Relaxed structures from a DFT study of an N dangling bond (backed by three Ga) near the interface of Si3N4 on the polar faces of GaN

They can include metastable forms and reference structures, such as a clean host or a free molecule. Learned potentials proposed many of the starting structures, and made any amorphous part.

A reaction's end (Ga75H22N146Si50, net moment 1 μB), relaxed in r2SCAN:
293
Lattice="11.4786 0 0 -0.4415 11.4701 0 -0.2932 -0.2245 23.9293" pbc="T T T"
N 10.184 1.237 0.435
N 0.037 6.625 0.538
N 7.497 10.415 0.568
N 9.173 4.418 0.691
N 1.697 0.43 0.844
N 6.984 1.987 0.808
N 0.756 3.571 0.837
N 6.118 4.975 0.772
N 2.163 8.854 0.833
N 10.559 9.629 0.755
N 4.277 11.092 0.803
N 3.822 2.709 0.851
N 3.057 5.777 0.861
N 8.317 7.348 0.899
N 5.237 8.092 0.898
Ga 8.733 2.497 1.23
Ga 6.587 0.231 1.294
Ga 10.151 7.836 1.338
Ga 9.227 10.967 1.255
Ga 0.414 1.677 1.354
Ga 5.674 3.159 1.427
Ga 10.945 4.873 1.421
Ga 4.75 6.268 1.418
Ga 1.787 7.028 1.366
Ga 7.016 8.696 1.385
Ga 0.851 10.185 1.394
Ga 3.375 0.903 1.484
Ga 2.577 4.09 1.468
Ga 7.828 5.559 1.472
Ga 3.903 9.342 1.512
N 9.217 10.935 3.236
N 6.556 0.172 3.296
N 0.362 1.742 3.331
N 8.802 2.509 3.25
N 10.965 4.836 3.338
N 1.692 7.092 3.349
N 10.11 7.85 3.29
N 7.014 8.64 3.332
N 3.477 0.951 3.421
N 5.649 3.258 3.376
N 2.569 4.008 3.409
N 7.87 5.554 3.381
N 4.818 6.318 3.382
N 3.905 9.365 3.42
N 0.818 10.125 3.361
Ga 7.016 1.974 3.908
Ga 1.684 0.452 3.993
Ga 10.091 1.235 3.963
Ga 3.897 2.739 4.035
Ga 0.802 3.511 3.997
Ga 9.208 4.269 3.976
Ga 6.099 5.027 4.021
Ga 3.026 5.812 3.984
Ga -0.053 6.604 4.012
Ga 8.339 7.358 3.968
Ga 5.255 8.095 4.012
Ga 2.122 8.862 4.026
Ga 10.528 9.652 3.953
Ga 7.46 10.425 3.959
Ga 4.37 11.161 4.022
N 10.094 1.221 5.932
N 7.008 1.979 5.894
N 9.214 4.277 5.925
N 3.023 5.809 5.946
N 8.338 7.354 5.918
N 10.528 9.651 5.915
N 7.457 10.413 5.918
N 1.689 0.458 5.96
N 3.902 2.746 5.981
N 0.809 3.513 5.951
N 6.116 5.032 5.958
N -0.067 6.586 5.956
N 5.241 8.099 5.956
N 2.132 8.877 5.97
N 4.355 11.163 5.973
Ga 7.886 5.562 6.547
Ga 6.568 0.207 6.581
Ga 3.454 0.962 6.611
Ga 0.378 1.732 6.616
Ga 8.76 2.489 6.565
Ga 5.681 3.238 6.579
Ga 2.578 4.027 6.6
Ga 10.979 4.79 6.586
Ga 4.789 6.307 6.587
Ga 1.712 7.087 6.593
Ga 10.097 7.882 6.583
Ga 7.008 8.63 6.561
Ga 3.906 9.373 6.59
Ga 0.807 10.151 6.614
Ga 9.214 10.912 6.591
N 6.553 0.194 8.544
N 8.759 2.498 8.522
N 5.673 3.237 8.533
N 10.993 4.793 8.538
N 7.883 5.572 8.487
N 4.791 6.293 8.536
N 1.718 7.09 8.534
N 10.108 7.907 8.536
N 7 8.63 8.506
N 3.897 9.358 8.534
N 3.45 0.965 8.568
N 0.389 1.73 8.589
N 2.58 4.021 8.557
N 0.817 10.148 8.585
N 9.215 10.91 8.555
Ga 9.204 4.302 9.119
Ga 6.131 5.02 9.148
Ga -0.055 6.605 9.134
Ga 8.335 7.358 9.116
Ga 5.238 8.085 9.134
Ga 10.086 1.229 9.186
Ga 6.996 1.978 9.181
Ga 3.902 2.75 9.209
Ga 0.834 3.516 9.238
Ga 3.017 5.803 9.197
Ga 2.139 8.862 9.215
Ga 7.446 10.399 9.181
Ga 4.324 11.141 9.169
Ga 1.709 0.443 9.275
Ga 10.545 9.68 9.276
N 9.197 4.342 11.045
N 8.346 7.379 11.032
N 10.064 1.244 11.128
N 6.143 4.986 11.103
N 3.009 5.804 11.144
N -0.06 6.639 11.055
N 5.25 8.049 11.072
N 4.283 11.093 11.107
N 6.995 1.959 11.15
N 3.899 2.757 11.165
N 0.83 3.53 11.236
N 2.15 8.834 11.174
N 7.431 10.395 11.151
N 1.719 0.428 11.257
N 10.555 9.743 11.312
Ga 10.961 4.87 11.649
Ga 6.479 0.155 11.72
Ga 8.775 2.566 11.694
Ga 7.872 5.626 11.715
Ga 4.801 6.254 11.709
Ga 10.091 7.899 11.736
Ga 7 8.588 11.706
Ga 0.353 1.712 11.846
Ga 5.67 3.216 11.77
Ga 1.676 7.052 11.815
Ga 3.936 9.283 11.75
Ga 3.491 0.963 11.859
Ga 2.608 4.053 11.921
Ga 9.128 11.001 11.865
Ga 0.932 10.104 12.005
H 3.752 1.107 13.438
H 0.207 1.52 13.383
N 8.944 2.949 13.548
N 6.11 -0.013 13.555
N 10.793 5.199 13.583
N 8.083 5.78 13.635
N 5.02 6.104 13.607
N 9.996 7.822 13.636
N 6.986 8.288 13.598
N 1.403 7.122 13.74
N 4.062 8.678 13.747
N 2.959 4.27 13.797
N 9.028 -0.014 13.934
N 5.586 3.127 13.863
H -0.013 4.535 13.999
N 1.566 9.808 13.957
H 6.559 3.375 14.08
Si 9.149 4.572 14.08
H 4.263 9.617 14.128
Si 8.4 7.424 14.162
Si 5.502 7.612 14.208
Si -0.218 6.835 14.267
Si 4.566 4.644 14.355
H 0.449 2.655 14.451
Si 2.386 8.33 14.483
H 9.33 10.962 14.482
Si 5.609 1.319 14.587
Si 6.965 11.159 14.632
Si 8.838 1.707 14.708
N 0.556 3.395 15.15
N 7.263 1.365 15.288
Si 2.182 3.895 15.264
Si 0.892 10.589 15.25
N 1.522 0.797 15.498
N 9.206 4.324 15.747
N 10.667 10.638 15.68
N 3.376 2.725 15.844
N 4.667 0.447 15.916
N 10.1 1.832 15.905
N 5.702 7.65 15.922
N 8.467 7.86 15.874
N -0.387 6.782 16.02
N 6.599 10.172 15.956
N 4.719 4.819 16.087
Si 10.616 3.454 16.171
N 2.805 8.033 16.173
Si -0.101 0.799 16.282
Si 3.024 1.162 16.273
H 9.048 5.115 16.358
N 1.958 5.242 16.398
Si 7.043 8.59 16.488
Si 9.809 7.583 16.908
Si 4.375 7.919 16.911
N 1.286 10.02 16.892
Si 4.551 3.325 16.979
Si 5.283 10.855 16.951
H 6.444 2.049 17.093
Si 3.455 5.377 17.202
Si 0.506 5.741 17.151
Si -0.366 10.194 17.302
N 4.244 9.567 17.54
N 11.071 4.201 17.616
Si 2.508 9.162 17.603
N 5.705 2.349 17.734
N 2.585 1.335 17.916
H 6.799 6.055 17.869
N -0.144 0.313 18.006
N 10.308 8.911 17.953
N 9.395 6.432 18.1
N 4.064 6.68 18.105
N 6.844 0.094 18.236
N 3.507 3.984 18.196
N 7.083 8.762 18.209
H 2.027 0.601 18.325
H 8.757 2.126 18.598
N 0.61 6.733 18.589
Si 7.926 5.992 18.811
Si 2.695 2.705 18.93
Si 7.353 10.344 19.006
N 9.63 2.199 19.117
Si 10.052 3.88 19.053
Si 5.882 1.262 19.179
N 8.351 4.425 19.349
N 2.091 8.843 19.333
Si 10.358 0.683 19.424
Si 10.576 6.5 19.373
N 8.984 10.676 19.514
Si 10.102 9.308 19.653
Si 4.276 6.254 19.828
Si 6.496 8.123 19.775
Si 1.612 7.261 19.939
N 4.991 -0.112 20
N 1.349 3.023 19.98
N 3.885 2.228 20.061
N 10.931 4.962 20.081
N 5.423 4.857 20.168
N 2.564 5.846 20.274
N 7.498 6.841 20.283
N 9.907 7.769 20.319
N 4.883 7.885 20.295
N 6.437 2.442 20.403
Si 7.105 4.036 20.445
N 2.129 0.31 20.494
N 6.667 9.697 20.457
Si 1.141 4.647 20.61
N -0.043 9.885 20.624
Si 1.703 10.051 20.587
Si 3.765 0.692 20.805
Si 4.908 3.316 20.765
Si 4.831 9.72 20.863
N 10.978 0.965 21.134
Si 1.122 1.591 21.053
H -0.399 10.707 21.13
Si 8.714 7.343 21.443
H 0.175 8.233 21.521
H 7.671 0.873 21.618
N 0.705 7.361 21.559
N 3.093 9.846 21.689
N 8.335 0.363 22.208
N 7.334 4.33 22.19
N 8.223 8.836 22.242
N 0.776 4.827 22.32
N 4.497 3.545 22.413
N 9.54 6.047 22.373
N 4.009 0.9 22.487
Si 9.778 1.292 22.525
N 1.648 2.287 22.547
N 10.103 3.061 22.526
H 5.199 5.938 22.542
H 6.017 7.204 22.519
N 5.431 10.133 22.482
Si 7.173 10.225 22.628
Si -0.147 6.237 22.651
H 6.441 7.788 22.681
Si 8.945 4.402 22.852
Si 0.367 3.356 23.044
Si 5.73 4.647 22.962
Si 3.941 10.791 22.987
Si 3.387 2.365 23.065
H 1.933 8.632 23.741
H 10.281 9.409 23.662
H 8.015 7.103 23.814
H 4.903 7.916 23.81

A reaction's end (Ga75H22N146Si50, net moment 1 μB), relaxed in r2SCAN:
293
Lattice="11.4786 0 0 -0.4415 11.4701 0 -0.2932 -0.2245 23.9293" pbc="T T T"
N 10.161 1.242 0.491
N 0.036 6.622 0.535
N 7.473 10.399 0.634
N 9.181 4.392 0.691
N 1.688 0.436 0.84
N 6.997 1.968 0.787
N 3.83 2.716 0.839
N 0.767 3.566 0.835
N 6.134 4.973 0.757
N 2.167 8.855 0.817
N 10.558 9.63 0.766
N 4.278 11.095 0.799
N 3.065 5.78 0.857
N 8.324 7.337 0.928
N 5.267 8.082 0.862
Ga 6.566 0.145 1.336
Ga 8.82 2.519 1.275
Ga 10.141 7.834 1.333
Ga 9.22 10.947 1.269
Ga 0.417 1.683 1.371
Ga 5.636 3.211 1.423
Ga 10.958 4.882 1.41
Ga 7.848 5.569 1.45
Ga 4.76 6.276 1.399
Ga 1.784 7.029 1.35
Ga 7.033 8.667 1.424
Ga 0.848 10.183 1.38
Ga 3.37 0.904 1.465
Ga 2.575 4.097 1.46
Ga 3.915 9.324 1.481
N 8.786 2.5 3.248
N 6.559 0.187 3.296
N 0.36 1.742 3.341
N 10.969 4.829 3.332
N 1.697 7.088 3.339
N 10.118 7.847 3.298
N 9.217 10.93 3.254
N 3.478 0.951 3.407
N 5.665 3.245 3.35
N 2.576 4.004 3.402
N 7.876 5.547 3.371
N 4.825 6.313 3.369
N 7.009 8.637 3.365
N 3.913 9.359 3.397
N 0.822 10.125 3.353
Ga 7.014 1.973 3.946
Ga 1.686 0.447 3.99
Ga 10.094 1.224 3.971
Ga 3.898 2.734 4.027
Ga 0.807 3.512 3.997
Ga 9.212 4.273 3.974
Ga 6.11 5.03 4.01
Ga 3.031 5.812 3.974
Ga -0.048 6.602 4.008
Ga 8.347 7.352 3.968
Ga 5.253 8.088 4.017
Ga 2.126 8.859 4.013
Ga 10.535 9.644 3.956
Ga 7.465 10.42 3.971
Ga 4.362 11.154 4.015
N 10.094 1.221 5.933
N 7.009 1.977 5.905
N 0.814 3.51 5.949
N 9.218 4.27 5.92
N 6.118 5.026 5.947
N 3.027 5.806 5.937
N 8.342 7.349 5.92
N 10.531 9.649 5.917
N 7.456 10.414 5.924
N 1.693 0.455 5.956
N 3.908 2.743 5.97
N -0.063 6.581 5.953
N 5.239 8.095 5.957
N 2.135 8.874 5.959
N 4.358 11.159 5.963
Ga 7.888 5.558 6.545
Ga 6.566 0.201 6.589
Ga 3.456 0.96 6.608
Ga 0.382 1.73 6.615
Ga 8.766 2.489 6.574
Ga 5.679 3.24 6.585
Ga 2.582 4.025 6.597
Ga 10.983 4.788 6.585
Ga 4.79 6.302 6.585
Ga 1.716 7.085 6.588
Ga 10.101 7.878 6.582
Ga 7.009 8.624 6.56
Ga 3.906 9.369 6.589
Ga 0.812 10.147 6.612
Ga 9.217 10.908 6.595
N 6.553 0.192 8.546
N 8.761 2.495 8.524
N 5.673 3.235 8.533
N 10.995 4.79 8.535
N 7.884 5.567 8.483
N 4.794 6.289 8.532
N 1.722 7.087 8.528
N 10.111 7.904 8.534
N 7.001 8.628 8.503
N 3.899 9.356 8.531
N 3.453 0.963 8.563
N 0.391 1.727 8.586
N 2.583 4.018 8.552
N 0.82 10.145 8.581
N 9.217 10.908 8.555
Ga 9.207 4.301 9.12
Ga -0.051 6.602 9.133
Ga 8.338 7.354 9.113
Ga 5.239 8.083 9.132
Ga 10.089 1.225 9.188
Ga 6.997 1.976 9.184
Ga 3.902 2.748 9.212
Ga 0.837 3.514 9.238
Ga 6.133 5.018 9.15
Ga 3.019 5.8 9.196
Ga 2.141 8.858 9.215
Ga 7.448 10.396 9.183
Ga 4.324 11.138 9.171
Ga 1.711 0.44 9.273
Ga 10.548 9.677 9.276
N 9.201 4.34 11.044
N 8.348 7.376 11.027
N 10.066 1.241 11.127
N 6.997 1.958 11.149
N 6.145 4.984 11.102
N 3.011 5.801 11.141
N -0.057 6.635 11.052
N 5.25 8.046 11.068
N 7.432 10.393 11.149
N 4.283 11.091 11.106
N 3.9 2.755 11.165
N 0.832 3.527 11.234
N 2.152 8.831 11.172
N 1.719 0.425 11.25
N 10.557 9.74 11.309
Ga 6.48 0.154 11.719
Ga 8.778 2.564 11.694
Ga 10.964 4.868 11.651
Ga 7.875 5.624 11.715
Ga 4.803 6.252 11.708
Ga 10.094 7.896 11.732
Ga 7.002 8.585 11.702
Ga 0.355 1.708 11.845
Ga 5.671 3.215 11.774
Ga 1.678 7.05 11.816
Ga 3.937 9.28 11.751
Ga 3.489 0.96 11.86
Ga 2.609 4.051 11.926
Ga 9.13 10.998 11.867
Ga 0.934 10.102 12.007
H 3.728 1.101 13.435
H 0.215 1.515 13.382
N 8.95 2.946 13.545
N 6.113 -0.005 13.552
N 10.797 5.199 13.584
N 8.087 5.776 13.63
N 5.021 6.101 13.604
N 9.999 7.819 13.63
N 6.988 8.282 13.591
N 1.405 7.122 13.739
N 4.065 8.678 13.742
N 2.957 4.274 13.801
N 9.033 -0.017 13.93
N 5.586 3.127 13.865
H -0.01 4.534 14.002
N 1.57 9.807 13.956
H 6.558 3.38 14.082
Si 9.153 4.57 14.079
H 4.266 9.615 14.126
Si 8.403 7.422 14.157
Si 5.503 7.61 14.204
Si -0.216 6.837 14.27
Si 4.563 4.646 14.36
H 0.458 2.655 14.454
Si 2.389 8.329 14.484
H 9.333 10.958 14.48
Si 5.62 1.323 14.591
Si 6.968 11.157 14.628
Si 8.846 1.706 14.707
N 0.558 3.397 15.151
N 7.272 1.364 15.287
Si 2.181 3.904 15.273
Si 0.897 10.585 15.254
N 1.528 0.794 15.504
N 9.207 4.32 15.745
N 10.672 10.632 15.678
N 3.373 2.732 15.849
N 4.67 0.455 15.909
N 10.108 1.83 15.901
N 5.702 7.647 15.914
N 8.471 7.858 15.864
N 6.596 10.164 15.941
N -0.387 6.79 16.021
N 4.714 4.824 16.09
Si 10.619 3.454 16.172
N 2.812 8.033 16.169
Si -0.096 0.793 16.278
Si 3.029 1.167 16.276
H 9.045 5.109 16.356
N 1.953 5.248 16.41
Si 7.045 8.582 16.48
Si 9.804 7.585 16.911
Si 4.382 7.921 16.911
N 1.287 10.011 16.893
Si 5.283 10.854 16.937
Si 4.547 3.331 16.986
H 6.437 2.054 17.093
Si 3.452 5.385 17.211
Si 0.495 5.75 17.164
Si -0.364 10.187 17.305
N 4.246 9.571 17.536
N 11.069 4.208 17.612
Si 2.512 9.158 17.607
N 5.702 2.352 17.739
H 6.812 6.025 17.813
N 2.608 1.34 17.926
N -0.135 0.31 17.997
N 10.294 8.916 17.961
N 9.395 6.437 18.102
N 4.065 6.689 18.107
N 6.85 0.097 18.202
N 3.508 3.99 18.202
N 7.09 8.743 18.191
H 2.071 0.596 18.345
H 8.764 2.125 18.584
N 0.586 6.745 18.602
Si 7.914 5.988 18.784
Si 2.682 2.719 18.936
Si 10.05 3.886 19.046
Si 7.324 10.325 18.979
N 9.639 2.2 19.1
Si 5.912 1.249 19.167
N 8.344 4.416 19.322
N 2.094 8.843 19.333
Si 10.374 0.69 19.401
Si 10.546 6.521 19.401
N 8.967 10.689 19.517
Si 10.084 9.297 19.667
Si 4.274 6.28 19.837
Si 6.499 8.121 19.791
Si 1.6 7.263 19.94
N 4.997 -0.068 19.997
N 1.307 3.03 19.953
N 3.811 2.283 20.135
N 10.919 4.969 20.077
N 5.421 4.884 20.178
N 2.556 5.85 20.268
N 7.477 6.805 20.254
N 4.881 7.887 20.314
N 6.407 2.469 20.381
Si 7.106 4.058 20.432
N 9.849 7.777 20.358
N 6.632 9.715 20.413
N 2.137 0.315 20.493
Si 1.123 4.65 20.601
N -0.042 9.884 20.609
Si 1.707 10.057 20.581
Si 3.769 0.716 20.812
Si 4.887 3.357 20.761
Si 4.867 9.737 20.85
Si 1.129 1.601 21.032
N 10.996 0.961 21.11
H -0.393 10.711 21.111
H 8.745 -0.199 21.216
Si 8.641 7.305 21.506
H 0.149 8.221 21.521
N 0.687 7.354 21.555
N 3.101 9.874 21.678
H 6.713 1.671 22.143
N 8.642 -0.01 22.218
N 7.36 4.296 22.18
N 0.779 4.815 22.316
N 4.521 3.616 22.426
N 9.556 5.97 22.359
N 4.048 0.921 22.498
N 1.668 2.292 22.532
N 10.124 3 22.547
N 8.053 8.511 22.492
N 5.442 10.083 22.503
Si 9.836 1.2 22.554
H 5.477 6.122 22.564
Si -0.168 6.216 22.636
Si 7.201 9.983 22.687
Si 8.975 4.364 22.834
Si 5.781 4.728 22.93
Si 3.406 2.397 23.042
Si 0.377 3.342 23.037
Si 3.965 10.787 22.971
H 6.665 1.734 23.664
H 1.929 8.629 23.724
H 10.221 9.386 23.674
H 7.997 7.328 23.835
H 4.969 7.915 23.77

A reaction's end (Ga75H22N146Si50, net moment 1 μB), relaxed in r2SCAN:
293
Lattice="11.4786 0 0 -0.4415 11.4701 0 -0.2932 -0.2245 23.9293" pbc="T T T"
H 7.298 10.26 0.002
N 10.162 1.224 0.43
N 0.043 6.622 0.547
N 9.184 4.394 0.69
N 1.691 0.425 0.836
N 6.997 1.957 0.79
N 3.841 2.707 0.837
N 0.767 3.563 0.835
N 6.14 4.974 0.766
N 2.175 8.849 0.829
N 10.551 9.626 0.787
N 4.306 11.083 0.772
N 3.066 5.77 0.864
N 5.276 8.07 0.89
N 8.324 7.334 0.963
N 7.432 10.387 0.994
Ga 8.741 2.491 1.248
Ga 0.407 1.673 1.35
Ga 9.243 10.964 1.314
Ga 6.539 0.258 1.429
Ga 5.695 3.162 1.405
Ga 10.953 4.869 1.419
Ga 4.76 6.253 1.414
Ga 1.792 7.022 1.365
Ga 10.151 7.83 1.354
Ga 0.852 10.176 1.387
Ga 3.377 0.895 1.452
Ga 2.588 4.08 1.465
Ga 7.851 5.539 1.484
Ga 3.925 9.33 1.486
Ga 7.011 8.601 1.559
N 0.359 1.736 3.329
N 8.8 2.497 3.266
N 10.97 4.827 3.34
N 10.113 7.842 3.316
N 9.226 10.932 3.293
N 6.539 0.187 3.386
N 3.478 0.942 3.401
N 5.657 3.253 3.365
N 2.574 3.997 3.406
N 7.878 5.537 3.398
N 4.82 6.31 3.384
N 1.698 7.084 3.35
N 3.915 9.357 3.405
N 0.821 10.118 3.36
N 7.008 8.606 3.461
Ga 1.685 0.446 3.984
Ga 10.096 1.231 3.988
Ga 7.016 1.987 3.953
Ga 3.904 2.728 4.025
Ga 0.806 3.503 3.995
Ga 9.217 4.257 3.987
Ga 6.102 5.021 4.025
Ga 3.029 5.802 3.982
Ga -0.046 6.596 4.017
Ga 8.357 7.328 4.018
Ga 2.127 8.857 4.018
Ga 10.537 9.642 3.975
Ga 7.461 10.422 4.002
Ga 4.35 11.151 4.048
Ga 5.234 8.077 4.055
N 7.009 1.983 5.925
N 9.218 4.269 5.936
N 3.023 5.802 5.946
N 10.531 9.645 5.934
N 1.689 0.454 5.957
N 10.095 1.22 5.952
N 3.903 2.739 5.975
N 0.811 3.506 5.95
N 6.115 5.028 5.964
N -0.064 6.579 5.963
N 8.345 7.341 5.958
N 5.228 8.092 5.988
N 2.132 8.873 5.966
N 7.456 10.411 5.954
N 4.345 11.156 5.992
Ga 6.561 0.205 6.595
Ga 3.447 0.962 6.617
Ga 0.381 1.728 6.622
Ga 8.764 2.487 6.584
Ga 5.674 3.238 6.59
Ga 2.578 4.02 6.597
Ga 10.982 4.784 6.591
Ga 7.886 5.549 6.562
Ga 4.785 6.297 6.599
Ga 1.714 7.083 6.592
Ga 10.105 7.875 6.6
Ga 7.006 8.622 6.574
Ga 3.896 9.368 6.608
Ga 0.811 10.149 6.618
Ga 9.218 10.908 6.607
N 8.758 2.495 8.536
N 5.666 3.235 8.541
N 10.992 4.789 8.542
N 7.879 5.564 8.498
N 4.787 6.288 8.545
N 1.717 7.088 8.533
N 10.109 7.904 8.549
N 6.996 8.627 8.517
N 3.891 9.356 8.547
N 6.547 0.194 8.556
N 3.444 0.966 8.572
N 0.388 1.727 8.594
N 2.576 4.018 8.555
N 0.816 10.148 8.589
N 9.214 10.909 8.567
Ga 9.205 4.3 9.126
Ga -0.054 6.6 9.137
Ga 8.334 7.354 9.118
Ga 5.233 8.083 9.137
Ga 10.085 1.227 9.194
Ga 6.992 1.979 9.186
Ga 3.896 2.75 9.214
Ga 0.832 3.513 9.241
Ga 6.128 5.017 9.154
Ga 3.012 5.8 9.196
Ga 2.132 8.859 9.221
Ga 7.443 10.397 9.184
Ga 4.316 11.141 9.171
Ga 1.706 0.442 9.281
Ga 10.545 9.68 9.282
N 9.196 4.342 11.05
N 8.342 7.379 11.032
N 10.061 1.244 11.133
N 6.139 4.987 11.104
N 3.001 5.803 11.141
N -0.062 6.636 11.056
N 5.242 8.049 11.073
N 4.273 11.096 11.106
N 6.99 1.964 11.153
N 3.892 2.759 11.169
N 0.824 3.528 11.237
N 2.142 8.835 11.178
N 7.426 10.396 11.152
N 1.714 0.429 11.264
N 10.551 9.745 11.314
Ga 6.472 0.158 11.707
Ga 8.771 2.567 11.696
Ga 10.958 4.869 11.652
Ga 7.868 5.625 11.713
Ga 4.793 6.253 11.699
Ga 10.089 7.899 11.729
Ga 6.995 8.589 11.698
Ga 3.928 9.285 11.746
Ga 5.664 3.221 11.771
Ga 1.672 7.052 11.815
Ga 3.487 0.966 11.86
Ga 0.348 1.712 11.853
Ga 2.598 4.054 11.922
Ga 9.124 11.002 11.865
Ga 0.925 10.106 12.01
H 3.76 1.125 13.442
H 0.204 1.52 13.389
N 6.092 -0.002 13.537
N 8.944 2.953 13.547
N 10.789 5.203 13.585
N 8.077 5.777 13.629
N 5.005 6.103 13.594
N 9.993 7.822 13.626
N 6.978 8.282 13.588
N 1.397 7.127 13.736
N 4.051 8.683 13.738
N 2.937 4.28 13.796
N 9.018 -0.005 13.928
N 5.567 3.138 13.86
H -0.021 4.537 14.004
N 1.554 9.815 13.962
H 6.538 3.387 14.086
Si 9.146 4.575 14.079
Si 8.396 7.421 14.145
H 4.257 9.62 14.12
Si 5.487 7.611 14.186
Si 4.544 4.652 14.35
Si -0.223 6.84 14.264
H 0.439 2.655 14.452
Si 2.376 8.337 14.478
H 9.311 10.964 14.48
Si 5.583 1.329 14.564
Si 6.949 11.178 14.606
Si 8.827 1.716 14.707
N 0.54 3.397 15.15
N 7.244 1.376 15.267
Si 2.161 3.909 15.266
Si 0.877 10.59 15.258
N 1.503 0.798 15.508
N 9.196 4.328 15.746
N 10.653 10.635 15.689
N 3.351 2.737 15.843
N 4.642 0.457 15.894
N 10.084 1.833 15.91
N 5.684 7.649 15.896
N 8.464 7.862 15.851
N 6.575 10.176 15.91
N -0.393 6.795 16.014
N 4.693 4.833 16.08
Si 10.604 3.456 16.173
N 2.796 8.04 16.166
Si -0.12 0.797 16.287
Si 3.005 1.174 16.274
H 9.04 5.118 16.357
N 1.937 5.256 16.4
Si 7.029 8.592 16.421
Si 9.798 7.586 16.898
Si 4.367 7.927 16.894
N 1.273 10.02 16.9
Si 5.259 10.865 16.906
Si 4.523 3.341 16.972
H 6.41 2.063 17.053
Si 3.435 5.394 17.2
Si 0.483 5.754 17.16
Si -0.378 10.191 17.313
N 4.239 9.577 17.524
N 11.063 4.204 17.614
Si 2.502 9.164 17.602
N 5.683 2.363 17.709
H 6.821 6.012 17.763
N 2.584 1.348 17.925
N -0.157 0.312 18.01
N 10.284 8.911 17.956
N 9.398 6.428 18.081
N 4.061 6.697 18.096
N 7.069 8.783 18.128
N 6.844 0.128 18.157
N 3.485 4 18.193
H 2.04 0.606 18.339
N 0.582 6.746 18.601
H 8.726 2.135 18.67
Si 7.913 5.982 18.75
Si 2.66 2.729 18.931
Si 7.362 10.367 18.858
Si 5.903 1.279 19.139
N 9.632 2.201 19.127
Si 10.05 3.883 19.051
N 8.343 4.425 19.323
N 2.1 8.846 19.336
Si 10.351 0.68 19.424
Si 10.539 6.513 19.395
N 8.961 10.669 19.515
Si 6.483 8.134 19.681
Si 10.08 9.272 19.667
Si 4.269 6.277 19.821
N 4.964 -0.064 19.94
Si 1.593 7.264 19.941
N 1.286 3.021 19.961
N 3.799 2.301 20.12
N 10.916 4.969 20.08
N 5.417 4.901 20.165
N 7.476 6.869 20.17
N 2.559 5.859 20.265
N 4.883 7.933 20.262
N 6.619 9.767 20.293
N 6.39 2.476 20.359
Si 7.107 4.043 20.429
N 9.848 7.753 20.353
N 2.132 0.311 20.506
Si 1.115 4.649 20.608
N -0.043 9.878 20.601
Si 1.704 10.056 20.584
Si 3.765 0.739 20.789
Si 4.887 3.365 20.753
Si 4.764 9.735 20.785
N 10.981 0.933 21.137
Si 1.123 1.593 21.052
H -0.401 10.69 21.119
Si 8.597 7.339 21.52
H 0.142 8.22 21.516
N 0.698 7.365 21.559
N 3.132 9.87 21.675
Si 7.227 10.215 21.864
N 8.329 0.376 22.11
N 7.364 4.302 22.17
N 0.788 4.827 22.32
N 8.326 8.927 22.253
N 4.519 3.622 22.415
N 9.568 6.012 22.371
N 5.53 10.164 22.385
N 4.071 0.933 22.466
H 7.54 0.926 22.471
Si 9.804 1.282 22.493
N 1.673 2.293 22.536
N 10.128 3.042 22.523
H 7.312 7.182 22.488
H 5.442 6.097 22.565
Si -0.158 6.23 22.647
Si 8.972 4.399 22.841
Si 5.785 4.714 22.945
Si 3.426 2.399 23.044
Si 0.388 3.354 23.043
Si 4.041 10.824 22.952
H 1.935 8.622 23.735
H 10.195 9.392 23.695
H 5.019 7.891 23.799
H 7.942 7.145 23.871
